Relaxed structures: F-43m YPtSb(110) on Fd-3m Si(110)

2 cells of YPtSb(110) on 3 of Si(110), with [001] along [1-1-2]; the film is strained by +1.3% and +1.3% in the plane and −0.9% along its normal. The learned potential PET-MAD placed the film on the substrate, for up to three pairs of terminations. DFT then relaxed up to 6 Å on each side of the interface, with the rest of the substrate held and the rest of the film rigid, and the same atoms of each slab alone.

The interface (6 H, 20 Pt, 20 Sb, 72 Si and 20 Y atoms), relaxed in r2SCAN+rVV10:
138
Lattice="3.8403 5.431 0 -7.6806 5.431 0 0 0 60.48" pbc="T T F"
H 0.008 2.223 7.606
H -5.749 4.58 7.606
H -1.909 4.58 7.606
H 1.932 4.58 7.606
H -3.832 7.654 7.606
H 0.008 7.654 7.606
Si 0.008 1.355 8.822
Si -5.753 5.451 8.821
Si -1.913 5.451 8.821
Si 1.927 5.451 8.821
Si -3.832 6.786 8.822
Si 0.008 6.786 8.822
Si -3.835 2.723 10.722
Si 0.006 2.723 10.722
Si -5.754 4.077 10.72
Si -1.914 4.077 10.72
Si 1.927 4.077 10.72
Si -3.835 8.154 10.722
Si 0.004 1.359 12.634
Si -5.758 5.435 12.636
Si -1.918 5.435 12.636
Si 1.922 5.435 12.636
Si -3.836 6.79 12.634
Si 0.004 6.79 12.634
Si -3.84 2.716 14.549
Si 0 2.716 14.549
Si -5.76 4.073 14.549
Si -1.92 4.073 14.549
Si 1.92 4.073 14.549
Si -3.84 8.146 14.549
Si 0 1.358 16.469
Si -5.76 5.431 16.469
Si -1.92 5.431 16.469
Si 1.92 5.431 16.469
Si -3.84 6.789 16.469
Si 0 6.789 16.469
Si -3.84 2.716 18.389
Si 0 2.716 18.389
Si -5.76 4.073 18.389
Si -1.92 4.073 18.389
Si 1.92 4.073 18.389
Si -3.84 8.146 18.389
Si 0 1.358 20.309
Si -5.76 5.431 20.309
Si -1.92 5.431 20.309
Si 1.92 5.431 20.309
Si -3.84 6.789 20.309
Si 0 6.789 20.309
Si -3.84 2.716 22.229
Si 0 2.716 22.229
Si -5.76 4.073 22.229
Si -1.92 4.073 22.229
Si 1.92 4.073 22.229
Si -3.84 8.146 22.229
Si 0 1.358 24.149
Si -5.76 5.431 24.149
Si -1.92 5.431 24.149
Si 1.92 5.431 24.149
Si -3.84 6.789 24.149
Si 0 6.789 24.149
Si 0.024 2.738 26.062
Si -1.918 4.048 26.061
Si 1.933 4.099 26.076
Si -3.847 8.135 26.076
Si -0.018 8.148 26.071
Si -1.937 9.5 26.077
Si 0.061 1.367 27.961
Si -5.766 5.371 28.028
Si -1.96 5.402 27.974
Si 1.952 5.546 27.957
Si -3.856 6.736 27.966
Si -0.047 6.775 27.993
Si 2.098 4.01 29.667
Si 0.08 2.861 29.783
Si -1.891 3.992 29.841
Si -3.8 7.972 29.933
Si -0.207 8.139 29.892
Si -5.895 4.186 30.079
Y 0.756 1.085 31.916
Pt -0.572 4.135 31.952
Y -3.473 4.359 32.148
Sb -1.181 6.812 32.097
Pt -4.192 7.027 32.104
Sb 2.253 4.199 32.296
Sb -1.348 2.854 34.325
Y 0.556 5.581 34.432
Pt 3.484 5.615 34.428
Y -3.222 8.342 34.379
Pt -0.392 8.283 34.427
Sb -5.175 5.634 34.458
Y 0.592 1.539 36.704
Pt -0.378 4.239 36.705
Sb 2.5 4.24 36.704
Y -3.249 4.255 36.704
Pt -4.218 6.954 36.705
Sb -1.341 6.956 36.704
Sb -1.341 2.882 39.004
Sb -5.181 5.598 39.004
Y 0.591 5.612 39.004
Pt 3.463 5.596 39.005
Y -3.249 8.328 39.004
Pt -0.378 8.312 39.005
Y 0.592 1.539 41.303
Pt -0.378 4.239 41.304
Sb 2.5 4.24 41.304
Y -3.249 4.255 41.303
Pt -4.218 6.954 41.304
Sb -1.341 6.956 41.304
Sb -1.341 2.882 43.604
Sb -5.181 5.598 43.604
Y 0.591 5.612 43.603
Pt 3.463 5.596 43.604
Y -3.249 8.328 43.603
Pt -0.378 8.312 43.604
Y 0.592 1.539 45.903
Pt -0.378 4.239 45.904
Sb 2.5 4.24 45.903
Y -3.249 4.255 45.903
Pt -4.218 6.954 45.904
Sb -1.341 6.956 45.903
Sb -1.341 2.882 48.203
Sb -5.181 5.598 48.203
Y 0.591 5.612 48.203
Pt 3.463 5.596 48.203
Y -3.249 8.328 48.203
Pt -0.378 8.312 48.203
Y 0.607 1.563 50.495
Sb 2.49 4.224 50.486
Y -3.234 4.279 50.495
Pt -0.36 4.273 50.516
Sb -1.35 6.94 50.486
Pt -4.2 6.988 50.516
Pt 3.481 5.616 52.587
Pt -0.359 8.332 52.587
Y 0.598 5.614 52.775
Y -3.243 8.33 52.775
Sb -1.343 2.876 52.883
Sb -5.183 5.591 52.883

The strained slab of F-43m YPtSb(110) alone (20 Pt, 20 Sb and 20 Y atoms), relaxed in r2SCAN+rVV10:
60
Lattice="3.8403 5.431 0 -7.6806 5.431 0 0 0 34.56" pbc="T T F"
Sb 2.482 4.224 6.826
Sb -1.359 6.94 6.826
Y 0.567 1.516 6.965
Y -3.273 4.232 6.965
Pt -0.416 4.2 7.169
Pt -4.256 6.915 7.169
Sb -1.385 2.829 9.236
Sb -5.226 5.544 9.236
Y 0.576 5.603 9.218
Pt 3.476 5.63 9.248
Y -3.264 8.319 9.218
Pt -0.365 8.345 9.248
Y 0.57 1.52 11.533
Y -3.27 4.236 11.533
Pt -0.399 4.22 11.534
Sb 2.479 4.221 11.533
Pt -4.239 6.935 11.534
Sb -1.362 6.937 11.533
Sb -1.362 2.863 13.833
Sb -5.202 5.579 13.833
Y 0.57 5.594 13.832
Pt 3.441 5.578 13.833
Y -3.27 8.309 13.832
Pt -0.399 8.293 13.833
Y 0.57 1.52 16.132
Y -3.27 4.236 16.132
Pt -0.399 4.22 16.133
Sb 2.479 4.221 16.133
Pt -4.239 6.935 16.133
Sb -1.362 6.937 16.133
Sb -1.362 2.863 18.433
Sb -5.202 5.579 18.433
Y 0.57 5.594 18.432
Pt 3.441 5.578 18.433
Y -3.27 8.309 18.432
Pt -0.399 8.293 18.433
Y 0.57 1.52 20.732
Y -3.27 4.236 20.732
Pt -0.399 4.22 20.733
Sb 2.479 4.221 20.732
Pt -4.239 6.935 20.733
Sb -1.362 6.937 20.732
Sb -1.362 2.863 23.032
Sb -5.202 5.579 23.032
Y 0.57 5.594 23.032
Pt 3.441 5.578 23.032
Y -3.27 8.309 23.032
Pt -0.399 8.293 23.032
Y 0.585 1.544 25.324
Sb 2.469 4.205 25.315
Y -3.255 4.26 25.324
Pt -0.381 4.254 25.345
Sb -1.371 6.921 25.315
Pt -4.221 6.969 25.345
Pt 3.46 5.598 27.416
Pt -0.38 8.313 27.416
Y 0.576 5.596 27.604
Y -3.264 8.311 27.604
Sb -1.364 2.857 27.712
Sb -5.205 5.572 27.712
